Relaxed structures from a DFT study of these cases, among others:
- the reaction NiCl* + F* + HCl(g) → NiCl2* + HF(g) at a top Ni atom (originally bonded to 5 F) on NiF2(110)
- the reaction NiCl2* → Ni vacancy + NiCl2(g) at a top Ni atom (originally bonded to 5 F) on NiF2(110)
- the reaction Ni* + 2 F* → Ni vacancy + NiF2(g) at a top Ni atom (originally bonded to 5 F) on NiF2(110)
- the reaction Ni* + 2 F* + 2 HCl(g) → Ni vacancy + NiCl2(g) + 2 HF(g) at a top Ni atom (originally bonded to 5 F) on NiF2(110)
- the vacancy left by removing a top Ni atom (originally bonded to 5 F) and 2 F on NiF2(110)
- the etch reaction NiF2(s) + 2 HCl(g) → NiCl2(g) + 2 HF(g) of bulk NiF2 (P42/mnm)
- the reaction NiCl* + F* + SiCl4(g) → NiCl2* + SiFCl3(g) at a top Ni atom (originally bonded to 5 F) on NiF2(110)
- the reaction Ni* + 2 F* + 2 SiCl4(g) → Ni vacancy + NiCl2(g) + 2 SiFCl3(g) at a top Ni atom (originally bonded to 5 F) on NiF2(110)

They can include metastable forms and reference structures, such as a clean host or a free molecule. Learned potentials proposed many of the starting structures, and made any amorphous part.

A slab (Cl2F70Ni36), relaxed in r2SCAN+rVV10 with the first 30 atoms held:
108
Lattice="11.2599 0 0 -3.6543 10.6504 0 0 0 30" pbc="T T F"
F 0.008 0.012 6.001
F 8.783 1.787 6
F 6.296 3.562 6.001
F 3.811 5.337 6.001
F 1.325 7.111 6
F -1.161 8.887 6.001
F 2.423 0.765 7.205
Ni 10.013 0.883 7.187
F 6.344 1 7.158
F -0.063 2.54 7.206
Ni 7.528 2.658 7.186
F 3.859 2.776 7.16
F 8.711 4.315 7.204
Ni 5.042 4.434 7.188
F 1.372 4.551 7.16
F 6.225 6.09 7.204
Ni 2.556 6.208 7.188
F -1.113 6.326 7.159
F 3.739 7.865 7.205
Ni 0.071 7.983 7.187
F 7.661 8.101 7.16
F 1.253 9.64 7.204
Ni -2.415 9.759 7.188
F 5.175 9.876 7.16
Ni 4.384 0.884 7.308
Ni 1.899 2.659 7.31
Ni -0.588 4.435 7.309
Ni 8.187 6.209 7.308
Ni 5.702 7.985 7.309
Ni 3.214 9.76 7.309
F 6.257 3.503 8.549
F 3.769 5.28 8.549
F 8.745 1.733 8.558
F 1.287 7.062 8.561
F -1.201 8.832 8.552
F 7.575 10.609 8.557
F 4.447 0.983 9.241
F 8.267 6.3 9.242
F 5.766 8.086 9.242
F 3.285 9.853 9.243
F 1.959 2.759 9.253
F -0.513 4.525 9.255
F 2.026 0.222 10.405
F -0.452 1.996 10.421
F 8.33 3.763 10.407
F 5.839 5.542 10.382
F 3.347 7.323 10.412
F 0.864 9.095 10.41
Ni 5.66 0.043 10.522
Ni 0.032 0.056 10.532
Ni 3.17 1.82 10.53
Ni 8.814 1.825 10.536
Ni 6.333 3.602 10.517
Ni -1.789 5.36 10.544
Ni 3.843 5.38 10.515
Ni 6.977 7.142 10.513
Ni 1.353 7.155 10.543
Ni -1.133 8.932 10.521
Ni 4.488 8.918 10.53
F 6.809 1.646 10.638
F 4.324 3.423 10.637
Ni 0.688 3.595 10.559
F 1.838 5.202 10.636
F -0.651 6.976 10.643
F 8.121 8.752 10.64
F 5.636 10.521 10.639
F 4.356 0.837 11.798
F 1.864 2.587 11.831
F 8.129 6.152 11.789
F 5.669 7.934 11.8
F 3.176 9.711 11.809
F -0.626 4.377 11.856
F 0.124 0.239 12.514
F 8.941 1.977 12.521
F 6.492 3.78 12.483
F 4.006 5.575 12.476
F 1.473 7.341 12.537
F -1.004 9.149 12.485
F 1.547 4.707 13.44
F -1.079 6.549 13.492
F 6.425 1.119 13.645
F 4.021 2.891 13.589
F 7.738 8.221 13.616
F 5.235 9.972 13.597
Ni 4.474 0.984 13.726
Ni 8.247 6.33 13.712
Ni 5.779 8.093 13.731
Ni 3.284 9.869 13.738
Ni 2.075 2.823 13.755
Ni 5.168 4.548 13.821
Ni -0.437 4.719 13.784
Ni -2.36 9.89 13.837
Ni 10.037 0.936 13.903
Ni 7.629 2.776 13.857
Ni 2.676 6.301 13.852
Ni 0.111 8.135 13.863
F 2.535 0.902 14.044
F 8.833 4.489 14.056
F 6.311 6.226 14.058
F 3.828 7.985 14.067
F 1.341 9.76 14.069
Cl 0.06 2.735 14.772
F 8.627 1.618 15.049
F 6.308 3.552 15.024
F 3.812 5.239 15.001
F -1.226 8.899 15.026
F 7.489 10.466 15.036
Cl 1.137 6.857 15.472

A slab (Cl2F70Ni36), relaxed in r2SCAN+rVV10 with the first 30 atoms held:
108
Lattice="11.2599 0 0 -3.6543 10.6504 0 0 0 30" pbc="T T F"
F 0.008 0.012 6.001
F 8.783 1.787 6
F 6.296 3.562 6.001
F 3.811 5.337 6.001
F 1.325 7.111 6
F -1.161 8.887 6.001
F 2.423 0.765 7.205
Ni 10.013 0.883 7.187
F 6.344 1 7.158
F -0.063 2.54 7.206
Ni 7.528 2.658 7.186
F 3.859 2.776 7.16
F 8.711 4.315 7.204
Ni 5.042 4.434 7.188
F 1.372 4.551 7.16
F 6.225 6.09 7.204
Ni 2.556 6.208 7.188
F -1.113 6.326 7.159
F 3.739 7.865 7.205
Ni 0.071 7.983 7.187
F 7.661 8.101 7.16
F 1.253 9.64 7.204
Ni -2.415 9.759 7.188
F 5.175 9.876 7.16
Ni 4.384 0.884 7.308
Ni 1.899 2.659 7.31
Ni -0.588 4.435 7.309
Ni 8.187 6.209 7.308
Ni 5.702 7.985 7.309
Ni 3.214 9.76 7.309
F 3.769 5.274 8.547
F 1.28 7.048 8.544
F -1.207 8.827 8.546
F 8.747 1.737 8.565
F 6.261 3.505 8.557
F 7.572 10.61 8.558
F 4.453 0.996 9.238
F 5.785 8.086 9.239
F 3.294 9.869 9.237
F 1.951 2.772 9.252
F -0.519 4.53 9.264
F 8.276 6.295 9.251
F 2.024 0.23 10.385
F -0.458 2.004 10.428
F 8.333 3.768 10.428
F 5.848 5.54 10.385
F 3.356 7.321 10.365
F 0.863 9.1 10.364
Ni 5.659 0.045 10.513
Ni 0.034 0.063 10.533
Ni 3.167 1.826 10.521
Ni 6.336 3.603 10.533
Ni 3.85 5.382 10.512
Ni 6.988 7.138 10.521
Ni 1.36 7.161 10.508
Ni -1.13 8.939 10.512
Ni 4.493 8.918 10.513
F 6.81 1.649 10.649
Ni 8.813 1.83 10.55
F 4.327 3.427 10.641
Ni 0.68 3.604 10.568
F 1.841 5.205 10.639
Ni -1.784 5.364 10.568
F -0.646 6.981 10.638
F 8.124 8.756 10.641
F 5.638 10.526 10.649
F 4.335 0.816 11.782
F 1.859 2.589 11.824
F 8.134 6.149 11.823
F 5.653 7.915 11.782
F 3.163 9.685 11.787
F -0.632 4.372 11.896
F 0.152 0.277 12.515
F 8.935 2.001 12.549
F 6.5 3.783 12.514
F 4.03 5.599 12.472
F 1.523 7.388 12.466
F -0.983 9.179 12.471
F 1.562 4.724 13.449
F -1.01 6.561 13.449
F 6.417 1.094 13.517
F 4.015 2.902 13.503
F 7.73 8.29 13.503
F 5.24 9.975 13.517
Ni 4.48 0.992 13.705
Ni 2.096 2.822 13.739
Ni 8.278 6.449 13.739
Ni 5.774 8.11 13.705
Ni 3.292 9.866 13.713
Ni 5.149 4.556 13.829
Ni -0.378 4.727 13.828
Ni 2.669 6.347 13.804
Ni 0.165 8.135 13.805
Ni -2.332 9.898 13.829
Ni 10.038 0.921 13.898
Ni 7.556 2.694 13.898
F 2.56 0.9 14.066
F 6.308 6.265 14.066
F 3.831 8.005 14.091
F 1.357 9.772 14.091
Cl 0.119 2.683 14.774
Cl 8.787 4.534 14.773
F 8.561 1.476 15.043
F 6.119 3.364 15.021
F 3.769 5.263 14.983
F 1.225 6.971 14.956
F -1.216 8.822 14.985
F 7.485 10.43 15.019
